Relaxed crystal structures

Pd4SnSb3 (Imm2), relaxed in r2SCAN:
{"group": "Imm2", "cell": {"a": 4.094, "b": 11.307, "c": 7.062}, "sites": [["Pd", "4d", 0, 0.1246, 0], ["Pd", "4d", 0, 0.375, 0.0053], ["Sn", "2a", 0, 0, 0.3371], ["Sb", "2b", 0, 0.5, 0.3359], ["Sb", "4d", 0, 0.2547, 0.6689]]}

SnSbTe3 (R3m), relaxed in r2SCAN:
{"group": "R3m", "cell": {"a": 4.26, "c": 31.872}, "sites": [["Sn", "3a", 0, 0, 0.3962], ["Sb", "3a", 0, 0, 0.6035], ["Te", "3a", 0, 0, -0.0015], ["Te", "3a", 0, 0, 0.7813], ["Te", "3a", 0, 0, 0.2158]]}

MgSbTe3 (R3m), relaxed in r2SCAN:
{"group": "R3m", "cell": {"a": 4.307, "c": 28.36}, "sites": [["Mg", "3a", 0, 0, 0.3962], ["Sb", "3a", 0, 0, 0.594], ["Te", "3a", 0, 0, -0.0024], ["Te", "3a", 0, 0, 0.7772], ["Te", "3a", 0, 0, 0.201]]}

YSnTe3 (R3m), relaxed in r2SCAN:
{"group": "R3m", "cell": {"a": 4.297, "c": 32.144}, "sites": [["Sn", "3a", 0, 0, 0.3962], ["Y", "3a", 0, 0, 0.5999], ["Te", "3a", 0, 0, -0.006], ["Te", "3a", 0, 0, 0.7794], ["Te", "3a", 0, 0, 0.2141]]}

InSnTe3 (R3m), relaxed in r2SCAN:
{"group": "R3m", "cell": {"a": 4.263, "c": 31.675}, "sites": [["Sn", "3a", 0, 0, 0.3962], ["In", "3a", 0, 0, 0.6055], ["Te", "3a", 0, 0, 0.0013], ["Te", "3a", 0, 0, 0.7811], ["Te", "3a", 0, 0, 0.2251]]}

YSnSb4Te4 (R-3m), relaxed in r2SCAN:
{"group": "R-3m", "cell": {"a": 4.375, "c": 121.067}, "sites": [["Te", "6c", 0, 0, 0.6815], ["Y", "6c", 0, 0, 0.0278], ["Te", "6c", 0, 0, 0.3778], ["Sn", "6c", 0, 0, 0.7273], ["Te", "6c", 0, 0, 0.076], ["Sb", "6c", 0, 0, 0.4257], ["Te", "6c", 0, 0, 0.7726], ["Sb", "6c", 0, 0, 0.1286], ["Sb", "6c", 0, 0, 0.4743], ["Sb", "6c", 0, 0, 0.8272]]}

AgSnSbTe3 (P3m1), relaxed in r2SCAN:
{"group": "P3m1", "cell": {"a": 4.386, "c": 10.74}, "sites": [["Ag", "1a", 0, 0, 0], ["Te", "1b", "1/3", "2/3", 0.1613], ["Sn", "1c", "2/3", "1/3", 0.3216], ["Te", "1a", 0, 0, 0.5174], ["Sb", "1b", "1/3", "2/3", 0.6816], ["Te", "1c", "2/3", "1/3", 0.851]]}
